Relaxed structures: Fm-3m KBr(110) on Fddd Sc2S3(001)

4 cells of KBr(110) on 3 of Sc2S3(001), with [001] along [110]; the film is strained by −2.3% and −2.9% in the plane and +2.1% along its normal. The learned potential PET-MAD placed the film on the substrate, for up to three pairs of terminations. DFT then relaxed up to 6 Å on each side of the interface, with the rest of the substrate held and the rest of the film rigid, and the same atoms of each slab alone.

The interface (32 Br, 32 K, 72 S and 48 Sc atoms), relaxed in r2SCAN+rVV10:
184
Lattice="6.3706 0 0 -0.1016 18.0543 0 0 0 53.76" pbc="T T F"
S 2.259 1.589 7.263
S 6.2 4.431 7.259
S 4.348 7.607 7.263
S 1.919 10.449 7.259
S 0.067 13.625 7.263
S 4.008 16.467 7.259
Sc 4.229 3.014 7.524
Sc 6.319 9.032 7.524
Sc 2.038 15.05 7.524
Sc 3.185 0.003 9.035
Sc 1.042 3.011 8.999
Sc 5.274 6.021 9.035
Sc 3.132 9.029 8.999
Sc 0.994 12.039 9.035
Sc 5.221 15.047 8.999
S 5.282 1.504 9.128
S 3.172 4.516 9.129
S 1.001 7.522 9.128
S 5.262 10.534 9.129
S 3.091 13.54 9.128
S 0.981 16.552 9.129
S 2.132 1.573 10.863
S 6.33 4.447 10.864
S 4.221 7.591 10.863
S 2.049 10.466 10.864
S -0.06 13.609 10.863
S 4.138 16.484 10.864
Sc 4.229 3.01 10.979
Sc 6.319 9.028 10.979
Sc 2.038 15.046 10.979
Sc 1.045 3.009 12.741
Sc 3.135 9.027 12.741
Sc 5.224 15.045 12.741
S 5.3 1.571 12.8
S 3.16 4.447 12.8
S 1.019 7.589 12.8
S 5.25 10.465 12.8
S 3.109 13.607 12.8
S 0.969 16.483 12.8
Sc 0 0 14.533
Sc 2.09 6.018 14.533
Sc 4.179 12.036 14.533
S 2.082 1.552 14.586
Sc 4.23 3.009 14.639
S 0.008 4.466 14.586
S 4.171 7.57 14.586
Sc -0.051 9.027 14.639
S 2.098 10.485 14.586
S 6.261 13.588 14.586
Sc 2.039 15.045 14.639
S 4.187 16.503 14.586
S 5.363 1.483 16.373
Sc 1.045 3.009 16.431
S 3.097 4.535 16.373
S 1.082 7.501 16.373
Sc 3.135 9.027 16.431
S 5.187 10.554 16.373
S 3.172 13.519 16.373
Sc 5.224 15.045 16.431
S 0.906 16.572 16.373
Sc 0 0 18.254
S 2.052 1.526 18.313
S 0.037 4.492 18.313
Sc 2.09 6.018 18.254
S 4.142 7.545 18.313
S 2.127 10.51 18.313
Sc 4.179 12.036 18.254
S 6.232 13.563 18.313
S 4.217 16.528 18.313
Sc 3.185 0 20.046
Sc 5.275 6.018 20.046
Sc 0.994 12.036 20.046
S 5.334 1.457 20.099
S 3.126 4.561 20.099
S 1.053 7.476 20.099
S 5.216 10.579 20.099
S 3.143 13.494 20.099
S 0.935 16.597 20.099
Sc 1.045 3.009 20.152
Sc 3.135 9.027 20.152
Sc 5.224 15.045 20.152
Sc 0 0 21.945
S 2.115 1.438 21.886
S -0.025 4.58 21.886
Sc 2.09 6.018 21.945
S 4.205 7.456 21.886
S 2.064 10.598 21.886
Sc 4.179 12.036 21.945
S -0.076 13.474 21.886
S 4.154 16.616 21.886
Sc 5.317 6.034 23.701
Sc 3.05 18.034 23.728
S 5.258 1.425 23.817
S 3.219 4.576 23.804
S 1.051 7.455 23.781
S 5.264 10.602 23.782
Sc 0.99 12.057 23.76
S 3.08 13.494 23.819
S 0.954 16.598 23.821
S 2.057 1.576 25.492
Sc -0.01 9.077 25.548
Sc 4.245 3.024 25.589
S 0.027 4.506 25.561
Sc 2.187 6.045 25.629
S 4.318 7.482 25.613
Sc 4.153 12.033 25.646
S -0.062 13.502 25.637
S 1.997 10.606 25.651
Sc 2.003 15.03 25.665
S 4.014 16.633 25.704
Sc 6.172 17.987 25.654
Sc 5.472 5.999 27.235
Sc 2.941 0.234 27.276
S 5.132 1.423 27.347
S 1.037 7.545 27.273
S 5.277 10.512 27.298
S 3.009 13.433 27.416
S 1.034 16.604 27.405
S 3.372 4.635 27.451
Sc 0.904 12.055 27.467
Br -0.024 13.835 29.43
Br 1.897 1.312 29.612
K 2.793 6.977 29.688
K 3.524 15.374 29.703
K 4.65 2.817 29.866
Br 1.336 10.492 29.891
Br 5.977 5.88 29.979
K 4.364 11.235 30.036
Br 4.076 17.593 32.293
K 0.87 17.669 32.273
K 0.599 8.611 32.374
Br 3.82 8.658 32.36
K 0.683 13.03 32.364
Br 3.821 13.239 32.446
K 0.634 4.096 32.462
Br 3.748 4.155 32.546
Br 0.74 1.859 34.722
K 3.925 1.859 34.722
Br 0.715 6.373 34.722
K 3.9 6.373 34.722
Br 0.689 10.886 34.722
K 3.875 10.886 34.722
Br 0.664 15.4 34.722
K 3.849 15.4 34.722
K 0.727 4.116 37.084
Br 3.913 4.116 37.084
K 0.702 8.629 37.084
Br 3.887 8.629 37.084
K 0.677 13.143 37.084
Br 3.862 13.143 37.084
K 0.651 17.657 37.084
Br 3.837 17.657 37.084
Br 0.74 1.859 39.445
K 3.925 1.859 39.445
Br 0.715 6.373 39.445
K 3.9 6.373 39.445
Br 0.689 10.886 39.445
K 3.875 10.886 39.445
Br 0.664 15.4 39.445
K 3.849 15.4 39.445
K 0.727 4.116 41.807
Br 3.913 4.116 41.807
K 0.702 8.629 41.807
Br 3.887 8.629 41.807
K 0.677 13.143 41.807
Br 3.862 13.143 41.807
K 0.651 17.657 41.807
Br 3.837 17.657 41.807
Br 0.746 1.861 44.17
K 3.928 1.861 44.206
Br 0.72 6.374 44.17
K 3.903 6.374 44.206
Br 0.695 10.888 44.17
K 3.877 10.888 44.206
Br 0.67 15.401 44.17
K 3.852 15.402 44.206
K 0.724 4.114 46.447
K 0.698 8.628 46.447
K 0.673 13.141 46.447
K 0.647 17.655 46.447
Br 3.911 4.121 46.51
Br 3.886 8.634 46.51
Br 3.86 13.148 46.51
Br 3.835 17.661 46.51

The strained slab of Fm-3m KBr(110) alone (32 Br and 32 K atoms), relaxed in r2SCAN+rVV10:
64
Lattice="6.3706 0 0 -0.1016 18.0543 0 0 0 30.24" pbc="T T F"
Br 0.745 1.884 6.876
K 3.927 1.882 6.94
Br 0.719 6.398 6.876
K 3.902 6.395 6.94
Br 0.694 10.911 6.876
K 3.877 10.909 6.94
Br 0.668 15.425 6.876
K 3.851 15.423 6.94
K 0.734 4.139 9.176
Br 3.918 4.142 9.214
K 0.708 8.652 9.176
Br 3.893 8.655 9.214
K 0.683 13.166 9.176
Br 3.868 13.169 9.214
K 0.658 17.68 9.176
Br 3.842 17.683 9.214
Br 0.747 1.883 11.576
K 3.932 1.883 11.576
Br 0.722 6.396 11.576
K 3.907 6.396 11.576
Br 0.696 10.91 11.576
K 3.882 10.91 11.576
Br 0.671 15.423 11.576
K 3.856 15.423 11.576
K 0.735 4.139 13.938
Br 3.92 4.139 13.938
K 0.709 8.653 13.938
Br 3.894 8.653 13.938
K 0.684 13.166 13.938
Br 3.869 13.166 13.938
K 0.658 17.68 13.938
Br 3.844 17.68 13.938
Br 0.747 1.883 16.299
K 3.932 1.883 16.299
Br 0.722 6.396 16.299
K 3.907 6.396 16.299
Br 0.696 10.91 16.299
K 3.882 10.91 16.299
Br 0.671 15.423 16.299
K 3.856 15.423 16.299
K 0.735 4.139 18.661
Br 3.92 4.139 18.661
K 0.709 8.653 18.661
Br 3.894 8.653 18.661
K 0.684 13.166 18.661
Br 3.869 13.166 18.661
K 0.658 17.68 18.661
Br 3.844 17.68 18.661
Br 0.753 1.884 21.024
Br 0.728 6.398 21.024
Br 0.702 10.911 21.024
Br 0.677 15.425 21.024
K 3.935 1.885 21.06
K 3.91 6.398 21.06
K 3.884 10.912 21.06
K 3.859 15.425 21.06
K 0.731 4.138 23.3
K 0.705 8.651 23.3
K 0.68 13.165 23.3
K 0.655 17.678 23.3
Br 3.918 4.144 23.364
Br 3.893 8.658 23.364
Br 3.867 13.171 23.364
Br 3.842 17.685 23.364
